Relaxed structures from a DFT study of NO adsorbed on bare cubic TaN(100), distorted

They can include metastable forms and reference structures, such as a clean host or a free molecule. Learned potentials proposed many of the starting structures, and made any amorphous part.

A slab (49 N, 1 O and 48 Ta atoms, net moment 0.5 μB), relaxed in r2SCAN+rVV10 with the first 32 atoms held:
98
Lattice="12.4087 0 0 0 12.4087 0 0 0 22" pbc="T T F"
N 0 0 5
N 3.102 0 5
N 6.204 0 5
N 9.306 0 5
Ta 1.551 1.551 5
Ta 4.653 1.551 5
Ta 7.755 1.551 5
Ta 10.858 1.551 5
N 0 3.102 5
N 3.102 3.102 5
N 6.204 3.102 5
N 9.306 3.102 5
Ta 1.551 4.653 5
Ta 4.653 4.653 5
Ta 7.755 4.653 5
Ta 10.858 4.653 5
N 0 6.204 5
N 3.102 6.204 5
N 6.204 6.204 5
N 9.306 6.204 5
Ta 1.551 7.755 5
Ta 4.653 7.755 5
Ta 7.755 7.755 5
Ta 10.858 7.755 5
N 0 9.306 5
N 3.102 9.306 5
N 6.204 9.306 5
N 9.306 9.306 5
Ta 1.551 10.858 5
Ta 4.653 10.858 5
Ta 7.755 10.858 5
Ta 10.858 10.858 5
Ta 2.984 0.025 7.132
N 10.851 1.355 7.118
N 1.538 1.723 7.101
N 7.737 1.746 7.054
Ta 3.275 3.091 7.103
Ta 6.005 3.12 7.128
Ta 9.503 3.078 7.149
N 1.551 4.48 7.122
N 7.784 4.456 7.105
N 4.627 4.838 7.113
N 10.8 4.824 7.105
Ta 2.946 6.202 7.131
Ta 9.107 6.21 7.149
N 10.815 7.578 7.109
N 1.574 7.935 7.147
N 7.791 7.949 7.114
Ta 3.271 9.299 7.114
Ta 9.525 9.317 7.149
N 1.596 10.69 7.146
N 7.807 10.663 7.115
N 4.647 11.029 7.146
N 10.825 11.053 7.114
Ta 9.132 0.007 7.187
N 4.675 1.396 7.226
Ta 12.256 3.101 7.186
Ta 0.088 6.207 7.212
N 4.648 7.575 7.162
Ta 6.106 9.303 7.242
Ta 12.284 9.315 7.179
Ta 0.111 12.395 7.236
Ta 6.354 12.406 7.203
Ta 6.333 6.19 7.253
Ta 1.439 1.445 9.204
Ta 7.763 1.434 9.163
Ta 10.945 1.475 9.216
N 2.992 3.118 9.214
Ta 7.678 4.73 9.186
Ta 10.969 4.727 9.212
Ta 1.406 4.759 9.222
Ta 1.406 7.644 9.246
Ta 10.956 7.665 9.224
Ta 4.753 7.846 9.244
Ta 7.655 7.753 9.221
Ta 4.778 10.761 9.234
Ta 7.689 10.806 9.215
Ta 1.437 10.941 9.238
Ta 10.95 10.912 9.221
N 6.341 3.063 9.304
N 9.351 3.097 9.338
Ta 4.698 4.549 9.388
N 3.074 6.203 9.376
N 9.278 6.212 9.442
N 3.112 9.307 9.36
N 9.341 9.286 9.364
N 3.083 12.393 9.4
N 0.002 3.093 9.524
N 9.302 12.356 9.505
Ta 4.659 1.645 9.611
N 6.14 6.203 9.61
N 0.02 9.3 9.553
N 6.192 12.401 9.552
N 6.263 9.296 9.787
N 12.388 12.396 9.846
N 12.378 6.207 9.926
N 4.63 2.587 11.199
O 4.647 3.937 11.326

A slab (49 N, 1 O and 48 Ta atoms, net moment 0.9 μB), relaxed in r2SCAN+rVV10 with the first 32 atoms held:
98
Lattice="12.4087 0 0 0 12.4087 0 0 0 22" pbc="T T F"
N 0 0 5
N 3.102 0 5
N 6.204 0 5
N 9.306 0 5
Ta 1.551 1.551 5
Ta 4.653 1.551 5
Ta 7.755 1.551 5
Ta 10.858 1.551 5
N 0 3.102 5
N 3.102 3.102 5
N 6.204 3.102 5
N 9.306 3.102 5
Ta 1.551 4.653 5
Ta 4.653 4.653 5
Ta 7.755 4.653 5
Ta 10.858 4.653 5
N 0 6.204 5
N 3.102 6.204 5
N 6.204 6.204 5
N 9.306 6.204 5
Ta 1.551 7.755 5
Ta 4.653 7.755 5
Ta 7.755 7.755 5
Ta 10.858 7.755 5
N 0 9.306 5
N 3.102 9.306 5
N 6.204 9.306 5
N 9.306 9.306 5
Ta 1.551 10.858 5
Ta 4.653 10.858 5
Ta 7.755 10.858 5
Ta 10.858 10.858 5
N 4.45 1.542 7.09
N 10.835 1.482 7.066
N 7.963 1.735 7.145
N 1.537 1.762 7.141
Ta 6.156 2.926 7.141
Ta 3.016 3.317 7.114
N 7.662 4.464 7.114
Ta 0.227 6.145 7.144
Ta 2.968 6.05 7.149
N 4.626 7.522 7.11
N 10.84 7.588 7.12
N 1.647 7.874 7.09
N 7.854 7.896 7.089
Ta 9.503 9.357 7.101
N 1.613 10.696 7.104
N 7.737 10.696 7.128
N 4.606 11.029 7.091
Ta 9.168 12.388 7.123
Ta 0.125 0.047 7.227
Ta 2.896 0.043 7.178
Ta 6.239 0.047 7.162
Ta 9.45 3.244 7.195
N 4.744 4.674 7.197
N 10.976 4.889 7.187
Ta 9.231 6.105 7.176
Ta 6.319 6.186 7.235
Ta 3.314 9.283 7.159
Ta 6.084 9.271 7.191
Ta 12.329 9.334 7.196
N 10.888 11.076 7.178
Ta 0.051 3.279 7.275
N 1.541 4.629 7.935
Ta 1.534 1.449 9.218
Ta 4.791 1.436 9.208
Ta 7.643 1.444 9.235
Ta 10.937 1.645 9.178
Ta 7.709 4.739 9.211
Ta 7.682 7.679 9.172
Ta 4.761 7.814 9.194
Ta 1.463 7.886 9.191
Ta 11.012 7.888 9.228
Ta 1.45 10.747 9.234
Ta 4.806 10.977 9.227
Ta 7.626 11.008 9.222
N 9.331 0.014 9.346
N 3.135 2.986 9.278
Ta 10.786 4.585 9.26
N 3.121 6.347 9.279
N 9.356 9.324 9.331
Ta 11.028 10.758 9.276
N 6.19 3.104 9.401
N 9.336 6.263 9.448
N 3.17 9.35 9.396
N 3.088 12.371 9.419
N 9.22 3.058 9.452
N 0.005 6.228 9.601
N 6.145 6.187 9.582
N 6.287 9.345 9.559
N 12.375 12.396 9.605
Ta 4.527 4.672 9.655
N 12.399 3.078 9.757
Ta 1.291 4.627 9.903
N 6.218 0.025 10.005
N 0.021 9.306 9.992
N 3.704 4.665 11.286
O 2.373 4.64 11.575

A slab (49 N, 1 O and 48 Ta atoms, net moment 0.9 μB), relaxed in r2SCAN+rVV10 with the first 32 atoms held:
98
Lattice="12.4087 0 0 0 12.4087 0 0 0 22" pbc="T T F"
N 0 0 5
N 3.102 0 5
N 6.204 0 5
N 9.306 0 5
Ta 1.551 1.551 5
Ta 4.653 1.551 5
Ta 7.755 1.551 5
Ta 10.858 1.551 5
N 0 3.102 5
N 3.102 3.102 5
N 6.204 3.102 5
N 9.306 3.102 5
Ta 1.551 4.653 5
Ta 4.653 4.653 5
Ta 7.755 4.653 5
Ta 10.858 4.653 5
N 0 6.204 5
N 3.102 6.204 5
N 6.204 6.204 5
N 9.306 6.204 5
Ta 1.551 7.755 5
Ta 4.653 7.755 5
Ta 7.755 7.755 5
Ta 10.858 7.755 5
N 0 9.306 5
N 3.102 9.306 5
N 6.204 9.306 5
N 9.306 9.306 5
Ta 1.551 10.858 5
Ta 4.653 10.858 5
Ta 7.755 10.858 5
Ta 10.858 10.858 5
N 4.63 1.484 7.066
N 10.654 1.542 7.091
N 1.758 1.736 7.145
N 7.741 1.762 7.141
Ta 12.36 2.926 7.142
Ta 9.22 3.317 7.114
N 1.456 4.465 7.114
Ta 6.432 6.145 7.144
Ta 9.172 6.05 7.149
N 10.829 7.522 7.11
N 4.636 7.588 7.12
N 1.651 7.895 7.089
N 7.851 7.874 7.09
Ta 3.299 9.357 7.1
N 1.533 10.695 7.127
N 7.818 10.696 7.104
N 10.81 11.029 7.091
Ta 2.963 12.389 7.122
Ta 0.034 0.047 7.162
Ta 6.328 0.047 7.227
Ta 9.1 0.043 7.178
Ta 3.245 3.245 7.195
N 10.948 4.674 7.197
N 4.772 4.888 7.186
Ta 3.027 6.104 7.176
Ta 0.114 6.187 7.235
Ta 6.125 9.334 7.196
Ta 9.518 9.283 7.16
Ta 12.289 9.271 7.191
N 4.682 11.076 7.178
Ta 6.255 3.278 7.276
N 7.746 4.629 7.935
Ta 1.438 1.445 9.235
Ta 7.739 1.449 9.218
Ta 10.996 1.436 9.208
Ta 4.733 1.645 9.178
Ta 1.504 4.739 9.211
Ta 1.477 7.679 9.172
Ta 10.965 7.814 9.194
Ta 4.808 7.888 9.229
Ta 7.668 7.886 9.191
Ta 7.655 10.748 9.234
Ta 1.421 11.008 9.222
Ta 11.011 10.978 9.226
N 3.126 0.014 9.346
N 9.339 2.987 9.278
Ta 4.583 4.585 9.26
N 9.325 6.348 9.28
N 3.153 9.324 9.33
Ta 4.823 10.759 9.276
N 12.394 3.105 9.402
N 3.132 6.263 9.447
N 9.374 9.351 9.396
N 9.293 12.372 9.42
N 3.015 3.058 9.451
N 6.21 6.227 9.601
N 12.349 6.187 9.582
N 0.082 9.346 9.559
N 6.171 12.397 9.606
Ta 10.73 4.673 9.656
N 6.194 3.078 9.758
Ta 7.496 4.627 9.903
N 0.014 0.025 10.005
N 6.225 9.306 9.991
N 9.908 4.666 11.287
O 8.577 4.64 11.575

A slab (49 N, 1 O and 48 Ta atoms, net moment 0.5 μB), relaxed in r2SCAN+rVV10 with the first 32 atoms held:
98
Lattice="12.4087 0 0 0 12.4087 0 0 0 22" pbc="T T F"
N 0 0 5
N 3.102 0 5
N 6.204 0 5
N 9.306 0 5
Ta 1.551 1.551 5
Ta 4.653 1.551 5
Ta 7.755 1.551 5
Ta 10.858 1.551 5
N 0 3.102 5
N 3.102 3.102 5
N 6.204 3.102 5
N 9.306 3.102 5
Ta 1.551 4.653 5
Ta 4.653 4.653 5
Ta 7.755 4.653 5
Ta 10.858 4.653 5
N 0 6.204 5
N 3.102 6.204 5
N 6.204 6.204 5
N 9.306 6.204 5
Ta 1.551 7.755 5
Ta 4.653 7.755 5
Ta 7.755 7.755 5
Ta 10.858 7.755 5
N 0 9.306 5
N 3.102 9.306 5
N 6.204 9.306 5
N 9.306 9.306 5
Ta 1.551 10.858 5
Ta 4.653 10.858 5
Ta 7.755 10.858 5
Ta 10.858 10.858 5
N 4.648 1.382 7.096
N 10.846 1.352 7.144
N 7.851 1.62 7.098
N 1.616 1.764 7.098
Ta 3.328 3.103 7.13
Ta 9.489 3.095 7.099
N 1.579 4.49 7.112
N 7.799 4.509 7.086
N 4.666 4.834 7.121
N 10.833 4.863 7.128
Ta 2.9 6.202 7.149
Ta 9.121 6.239 7.127
N 4.6 7.544 7.127
N 1.633 7.933 7.112
N 7.786 7.99 7.104
Ta 9.393 9.457 7.139
N 1.598 10.691 7.12
N 7.632 10.718 7.121
N 10.992 11.014 7.139
N 4.652 11.074 7.108
Ta 9.236 12.269 7.134
Ta 0.186 0.012 7.192
Ta 2.91 0.011 7.155
Ta 12.326 3.107 7.204
Ta 0.12 6.25 7.186
Ta 6.338 6.206 7.218
N 10.784 7.677 7.17
Ta 3.301 9.325 7.157
Ta 6.031 9.302 7.223
Ta 6.312 0.05 7.33
Ta 6.161 3.101 7.275
Ta 12.354 9.294 7.251
Ta 1.439 1.638 9.209
Ta 11.013 1.644 9.229
Ta 10.993 4.53 9.221
Ta 1.419 4.579 9.213
Ta 7.652 7.63 9.188
Ta 1.424 7.845 9.228
Ta 4.71 7.787 9.203
Ta 10.995 10.743 9.243
Ta 1.455 10.764 9.238
Ta 4.754 10.861 9.216
Ta 7.683 10.948 9.235
N 3.082 0.008 9.334
N 9.319 0.026 9.344
Ta 4.697 1.593 9.305
Ta 7.73 1.568 9.303
N 9.382 3.087 9.341
Ta 4.726 4.575 9.306
N 3.063 6.204 9.316
N 9.272 6.177 9.313
Ta 10.984 7.89 9.255
N 3.053 3.118 9.374
Ta 7.688 4.58 9.405
N 3.138 9.304 9.442
N 9.298 9.296 9.372
N 12.361 6.219 9.528
N 12.405 12.399 9.539
N 6.12 6.181 9.586
N 6.257 9.3 9.601
N 6.166 0.034 9.69
N 0.028 3.101 9.916
N 0.019 9.314 9.965
N 5.481 3.047 10.544
N 6.866 2.93 10.676
O 7.47 4.081 11.296

A slab (49 N, 1 O and 48 Ta atoms), relaxed in rev-vdW-DF2 with the first 32 atoms held:
98
Lattice="12.4534 0 0 0 12.4534 0 0 0 22.0792" pbc="T T F"
N 0 0 5.018
N 3.113 0 5.018
N 6.226 0 5.018
N 9.339 0 5.018
Ta 1.557 1.557 5.018
Ta 4.67 1.557 5.018
Ta 7.783 1.557 5.018
Ta 10.897 1.557 5.018
N 0 3.113 5.018
N 3.113 3.113 5.018
N 6.226 3.113 5.018
N 9.339 3.113 5.018
Ta 1.557 4.67 5.018
Ta 4.67 4.67 5.018
Ta 7.783 4.67 5.018
Ta 10.897 4.67 5.018
N 0 6.226 5.018
N 3.113 6.226 5.018
N 6.226 6.226 5.018
N 9.339 6.226 5.018
Ta 1.557 7.783 5.018
Ta 4.67 7.783 5.018
Ta 7.783 7.783 5.018
Ta 10.897 7.783 5.018
N 0 9.339 5.018
N 3.113 9.339 5.018
N 6.226 9.339 5.018
N 9.339 9.339 5.018
Ta 1.557 10.897 5.018
Ta 4.67 10.897 5.018
Ta 7.783 10.897 5.018
Ta 10.897 10.897 5.018
N 4.708 1.415 7.118
N 10.759 1.511 7.122
N 1.657 1.733 7.146
N 1.6 4.482 7.131
N 4.671 7.61 7.134
N 10.893 7.578 7.121
N 7.842 7.878 7.121
N 1.542 7.956 7.127
N 7.825 10.715 7.144
N 10.845 11.089 7.141
Ta 0.056 0.049 7.214
Ta 2.994 0.001 7.169
Ta 9.147 0.022 7.191
N 7.739 1.743 7.158
Ta 3.31 3.125 7.197
Ta 12.358 3.083 7.181
Ta 9.308 3.276 7.157
N 4.655 4.89 7.159
Ta 6.407 6.138 7.202
Ta 9.202 6.083 7.172
Ta 0.12 6.181 7.231
Ta 2.973 6.235 7.205
Ta 3.254 9.344 7.176
Ta 6.129 9.338 7.23
Ta 9.519 9.334 7.177
Ta 12.317 9.348 7.225
N 1.54 10.762 7.164
N 4.673 11.05 7.179
Ta 6.346 -0.001 7.254
Ta 6.226 3.264 7.286
N 10.931 4.75 7.277
N 7.796 4.612 7.924
Ta 11.029 1.483 9.243
Ta 4.72 1.605 9.243
Ta 1.485 4.753 9.246
Ta 1.504 7.774 9.235
Ta 7.707 7.873 9.224
Ta 10.985 7.881 9.23
Ta 7.767 1.433 9.255
Ta 1.473 1.475 9.261
N 9.366 2.982 9.318
Ta 4.598 4.605 9.27
N 9.343 6.381 9.313
Ta 4.746 7.881 9.257
Ta 4.781 10.839 9.3
Ta 7.693 10.84 9.268
Ta 1.469 10.99 9.276
Ta 11.015 10.961 9.27
N 3.131 0.001 9.437
N 3.118 9.365 9.442
N 9.387 9.388 9.442
N 3.055 3.077 9.456
N 12.448 3.127 9.476
N 3.111 6.267 9.485
N 9.334 12.415 9.457
N 6.211 6.248 9.598
N 12.405 6.245 9.569
N 0.059 9.383 9.641
N 6.195 3.061 9.746
Ta 10.758 4.7 9.676
N 6.194 12.435 9.651
N 6.23 9.339 9.837
N 0.015 0.006 9.892
Ta 7.5 4.63 9.899
N 9.898 4.685 11.307
O 8.569 4.657 11.601

A slab (49 N, 1 O and 48 Ta atoms), relaxed in vdW-DF2 with the first 32 atoms held:
98
Lattice="12.7711 0 0 0 12.7711 0 0 0 22.6424" pbc="T T F"
N 0 0 5.146
N 3.193 0 5.146
N 6.385 0 5.146
N 9.578 0 5.146
Ta 1.596 1.596 5.146
Ta 4.789 1.596 5.146
Ta 7.981 1.596 5.146
Ta 11.175 1.596 5.146
N 0 3.193 5.146
N 3.193 3.193 5.146
N 6.385 3.193 5.146
N 9.578 3.193 5.146
Ta 1.596 4.789 5.146
Ta 4.789 4.789 5.146
Ta 7.981 4.789 5.146
Ta 11.175 4.789 5.146
N 0 6.385 5.146
N 3.193 6.385 5.146
N 6.385 6.385 5.146
N 9.578 6.385 5.146
Ta 1.596 7.981 5.146
Ta 4.789 7.981 5.146
Ta 7.981 7.981 5.146
Ta 11.175 7.981 5.146
N 0 9.578 5.146
N 3.193 9.578 5.146
N 6.385 9.578 5.146
N 9.578 9.578 5.146
Ta 1.596 11.175 5.146
Ta 4.789 11.175 5.146
Ta 7.981 11.175 5.146
Ta 11.175 11.175 5.146
N 11.253 4.746 7.198
N 1.61 4.779 7.153
Ta 3.003 0.022 7.349
N 4.8 1.54 7.296
N 7.894 1.734 7.305
N 10.994 1.665 7.278
N 11.244 7.658 7.273
N 4.903 7.914 7.335
N 1.499 7.959 7.275
N 7.976 8.049 7.282
Ta 3.231 9.445 7.349
Ta 9.762 9.549 7.335
Ta 12.605 9.496 7.342
N 1.556 10.997 7.325
N 8.127 11.033 7.276
N 4.625 11.255 7.287
N 11.144 11.354 7.311
Ta 0.016 0.042 7.359
Ta 9.411 0.035 7.373
N 1.944 1.949 7.351
Ta 0.04 3.027 7.393
Ta 6.403 3.419 7.416
Ta 3.447 3.469 7.383
Ta 6.431 6.225 7.404
Ta 9.466 6.17 7.445
Ta 6.35 9.702 7.441
Ta 6.425 12.716 7.42
Ta 9.4 3.451 7.466
Ta 3.271 6.319 7.575
Ta 0.125 6.236 7.762
N 7.803 4.818 8.362
N 4.976 4.912 8.419
Ta 11.123 8.334 9.441
Ta 4.856 1.339 9.468
Ta 7.904 1.341 9.504
Ta 1.547 1.413 9.485
Ta 11.321 1.527 9.453
N 9.61 2.932 9.543
N 9.56 6.773 9.545
Ta 4.998 8.342 9.527
Ta 7.929 8.325 9.493
Ta 1.423 11.275 9.495
Ta 11.244 11.455 9.516
Ta 4.92 11.208 9.59
Ta 7.851 11.194 9.61
N 6.372 2.85 9.678
N 3.261 2.884 9.652
N 0.088 3.026 9.699
N 6.471 6.83 9.673
N 3.078 9.486 9.667
N 9.582 9.807 9.733
N 12.662 9.796 9.661
N 3.187 12.635 9.707
N 9.547 0.008 9.76
N 12.699 6.953 9.78
Ta 1.968 7.545 9.841
Ta 3.562 4.813 10.075
N 0.022 0.022 10.21
N 6.374 12.741 10.234
Ta 6.561 4.835 10.262
Ta 9.7 4.867 10.322
Ta 0.235 4.97 10.322
N 6.429 9.702 10.349
N 2.049 5.814 10.965
N 8.359 4.837 11.643
O 7.048 4.84 12.206

A slab (49 N, 1 O and 48 Ta atoms, net moment 0.1 μB), relaxed in RPBE with the first 32 atoms held:
98
Lattice="12.5552 0 0 0 12.5552 0 0 0 22.2596" pbc="T T F"
N 0 0 5.059
N 3.139 0 5.059
N 6.277 0 5.059
N 9.416 0 5.059
Ta 1.569 1.569 5.059
Ta 4.708 1.569 5.059
Ta 7.846 1.569 5.059
Ta 10.986 1.569 5.059
N 0 3.139 5.059
N 3.139 3.139 5.059
N 6.277 3.139 5.059
N 9.416 3.139 5.059
Ta 1.569 4.708 5.059
Ta 4.708 4.708 5.059
Ta 7.846 4.708 5.059
Ta 10.986 4.708 5.059
N 0 6.277 5.059
N 3.139 6.277 5.059
N 6.277 6.277 5.059
N 9.416 6.277 5.059
Ta 1.569 7.846 5.059
Ta 4.708 7.846 5.059
Ta 7.846 7.846 5.059
Ta 10.986 7.846 5.059
N 0 9.416 5.059
N 3.139 9.416 5.059
N 6.277 9.416 5.059
N 9.416 9.416 5.059
Ta 1.569 10.986 5.059
Ta 4.708 10.986 5.059
Ta 7.846 10.986 5.059
Ta 10.986 10.986 5.059
Ta 0.039 0.043 7.241
Ta 3.005 -0.001 7.218
N 4.725 1.431 7.161
N 10.815 1.546 7.173
N 1.724 1.759 7.213
N 7.793 1.761 7.208
Ta 12.485 3.054 7.231
Ta 9.341 3.328 7.213
N 1.586 4.506 7.178
N 4.736 4.953 7.237
Ta 9.281 6.127 7.237
Ta 6.47 6.21 7.245
N 10.987 7.635 7.16
N 4.695 7.671 7.203
N 1.589 8.016 7.178
N 7.935 7.954 7.174
Ta 3.307 9.427 7.216
Ta 9.61 9.411 7.239
N 1.569 10.835 7.211
N 7.909 10.809 7.19
N 4.707 11.161 7.233
N 10.928 11.177 7.186
Ta 6.397 0.004 7.303
Ta 9.225 0.029 7.259
Ta 3.342 3.183 7.268
Ta 6.307 3.328 7.317
N 11.04 4.758 7.295
Ta 0.121 6.227 7.286
Ta 3.012 6.259 7.269
Ta 6.194 9.427 7.26
Ta 12.434 9.42 7.271
N 7.836 4.679 8.03
Ta 7.847 1.425 9.307
Ta 1.46 1.48 9.329
Ta 11.136 1.467 9.306
Ta 4.753 1.643 9.294
Ta 4.584 4.651 9.345
Ta 1.498 4.793 9.303
Ta 1.53 7.829 9.289
Ta 4.844 7.961 9.333
Ta 7.769 7.974 9.288
Ta 11.093 7.96 9.279
Ta 7.753 10.883 9.333
Ta 1.453 11.124 9.335
Ta 11.132 11.087 9.341
N 9.454 2.987 9.383
N 9.453 6.465 9.371
Ta 4.865 10.89 9.369
N 3.153 0.01 9.492
N 12.535 3.151 9.544
N 3.175 9.435 9.497
N 9.487 9.469 9.53
N 9.411 12.512 9.548
N 3.061 3.092 9.565
N 3.134 6.329 9.595
N 12.505 6.289 9.649
N 6.269 6.317 9.736
N 0.08 9.469 9.719
N 6.248 12.534 9.713
Ta 10.786 4.736 9.766
N 6.218 3.093 9.859
Ta 7.492 4.675 10.009
N 0.023 0.02 10.091
N 6.292 9.416 10.056
N 9.913 4.727 11.389
O 8.584 4.698 11.726

A slab (48 N and 48 Ta atoms), relaxed in vdW-DF2 with the first 32 atoms held:
96
Lattice="12.7711 0 0 0 12.7711 0 0 0 22.6424" pbc="T T F"
N 0 0 5.146
N 3.193 0 5.146
N 6.385 0 5.146
N 9.578 0 5.146
Ta 1.596 1.596 5.146
Ta 4.789 1.596 5.146
Ta 7.981 1.596 5.146
Ta 11.175 1.596 5.146
N 0 3.193 5.146
N 3.193 3.193 5.146
N 6.385 3.193 5.146
N 9.578 3.193 5.146
Ta 1.596 4.789 5.146
Ta 4.789 4.789 5.146
Ta 7.981 4.789 5.146
Ta 11.175 4.789 5.146
N 0 6.385 5.146
N 3.193 6.385 5.146
N 6.385 6.385 5.146
N 9.578 6.385 5.146
Ta 1.596 7.981 5.146
Ta 4.789 7.981 5.146
Ta 7.981 7.981 5.146
Ta 11.175 7.981 5.146
N 0 9.578 5.146
N 3.193 9.578 5.146
N 6.385 9.578 5.146
N 9.578 9.578 5.146
Ta 1.596 11.175 5.146
Ta 4.789 11.175 5.146
Ta 7.981 11.175 5.146
Ta 11.175 11.175 5.146
N 11.283 4.74 7.179
N 1.605 4.784 7.153
Ta 2.993 0.034 7.344
N 4.799 1.54 7.297
N 10.983 1.669 7.287
N 7.895 1.78 7.336
N 11.261 7.645 7.299
N 4.918 7.881 7.342
N 1.514 7.968 7.256
N 7.984 8.033 7.296
Ta 9.768 9.529 7.338
Ta 12.618 9.5 7.337
N 1.582 10.985 7.326
N 8.14 11.016 7.283
N 4.64 11.289 7.29
N 11.104 11.355 7.312
Ta 0.003 0.026 7.353
Ta 9.377 0.056 7.366
N 1.954 1.962 7.354
Ta 0.04 3.013 7.393
Ta 6.385 3.417 7.402
Ta 3.45 3.474 7.378
Ta 6.438 6.223 7.389
Ta 9.485 6.181 7.446
Ta 3.278 9.449 7.352
Ta 6.349 9.681 7.425
Ta 6.436 12.738 7.411
Ta 9.411 3.447 7.456
Ta 3.273 6.325 7.561
Ta 0.127 6.235 7.779
N 7.817 4.802 8.339
N 4.995 4.911 8.399
Ta 4.872 1.347 9.475
Ta 7.899 1.343 9.52
Ta 1.549 1.422 9.483
Ta 11.337 1.521 9.462
Ta 5.021 8.32 9.529
Ta 7.937 8.299 9.497
Ta 11.15 8.341 9.458
Ta 1.408 11.291 9.493
Ta 11.251 11.462 9.508
N 9.599 2.925 9.597
N 9.554 6.782 9.608
Ta 4.927 11.195 9.572
Ta 7.847 11.176 9.589
N 9.54 0.002 9.731
N 3.272 2.888 9.664
N 0.093 3.027 9.707
N 3.095 9.471 9.662
N 9.587 9.802 9.717
N 12.658 9.809 9.665
N 3.192 12.631 9.677
N 6.359 2.844 9.814
N 6.471 6.81 9.752
N 12.744 6.973 9.806
Ta 2.018 7.523 9.853
Ta 3.648 4.804 10.066
N 0.027 0.035 10.234
Ta 6.777 4.801 10.181
Ta 9.78 4.86 10.191
N 6.369 12.719 10.226
Ta 0.244 4.972 10.324
N 6.429 9.698 10.347
N 2.101 5.772 10.938

A slab (48 N and 48 Ta atoms), relaxed in RPBE with the first 32 atoms held:
96
Lattice="12.5552 0 0 0 12.5552 0 0 0 22.2596" pbc="T T F"
N 0 0 5.059
N 3.139 0 5.059
N 6.277 0 5.059
N 9.416 0 5.059
Ta 1.569 1.569 5.059
Ta 4.708 1.569 5.059
Ta 7.846 1.569 5.059
Ta 10.986 1.569 5.059
N 0 3.139 5.059
N 3.139 3.139 5.059
N 6.277 3.139 5.059
N 9.416 3.139 5.059
Ta 1.569 4.708 5.059
Ta 4.708 4.708 5.059
Ta 7.846 4.708 5.059
Ta 10.986 4.708 5.059
N 0 6.277 5.059
N 3.139 6.277 5.059
N 6.277 6.277 5.059
N 9.416 6.277 5.059
Ta 1.569 7.846 5.059
Ta 4.708 7.846 5.059
Ta 7.846 7.846 5.059
Ta 10.986 7.846 5.059
N 0 9.416 5.059
N 3.139 9.416 5.059
N 6.277 9.416 5.059
N 9.416 9.416 5.059
Ta 1.569 10.986 5.059
Ta 4.708 10.986 5.059
Ta 7.846 10.986 5.059
Ta 10.986 10.986 5.059
Ta 3 -0.001 7.21
N 4.695 1.398 7.228
N 10.943 1.386 7.192
N 1.582 1.74 7.227
N 7.888 1.752 7.192
Ta 3.277 3.139 7.209
N 1.582 4.537 7.227
N 7.888 4.525 7.192
N 4.695 4.879 7.228
N 10.943 4.891 7.192
Ta 2.999 6.277 7.21
N 4.695 7.676 7.227
N 10.943 7.664 7.192
N 1.582 8.018 7.227
N 7.889 8.029 7.191
Ta 3.277 9.417 7.209
N 1.581 10.814 7.228
N 7.888 10.802 7.191
N 4.695 11.157 7.228
N 10.943 11.169 7.192
Ta 0.085 0 7.294
Ta 6.413 0 7.279
Ta 9.213 0 7.25
Ta 6.191 3.139 7.294
Ta 9.619 3.139 7.251
Ta 12.419 3.138 7.279
Ta 0.085 6.277 7.293
Ta 6.413 6.277 7.279
Ta 9.213 6.277 7.251
Ta 6.191 9.416 7.293
Ta 9.619 9.417 7.25
Ta 12.419 9.416 7.278
Ta 1.44 1.455 9.345
Ta 11.096 1.496 9.33
Ta 7.736 1.643 9.33
Ta 4.837 1.683 9.345
Ta 4.837 4.594 9.345
Ta 7.736 4.635 9.33
Ta 1.44 4.822 9.345
Ta 11.096 4.781 9.33
Ta 1.44 7.733 9.345
Ta 11.096 7.773 9.33
Ta 7.736 7.92 9.33
Ta 4.837 7.96 9.344
Ta 4.837 10.872 9.345
Ta 7.736 10.913 9.33
Ta 1.44 11.099 9.345
Ta 11.096 11.059 9.33
N 3.119 0 9.476
N 9.378 -0.001 9.501
N 3.158 3.139 9.476
N 9.454 3.139 9.501
N 3.118 6.278 9.476
N 9.378 6.277 9.5
N 3.159 9.416 9.476
N 9.454 9.416 9.5
N 6.253 0 9.668
N 0.025 3.139 9.668
N 6.253 6.277 9.668
N 0.025 9.416 9.668
N 12.525 0 10.011
N 6.307 3.138 10.011
N 12.525 6.277 10.011
N 6.307 9.416 10.01
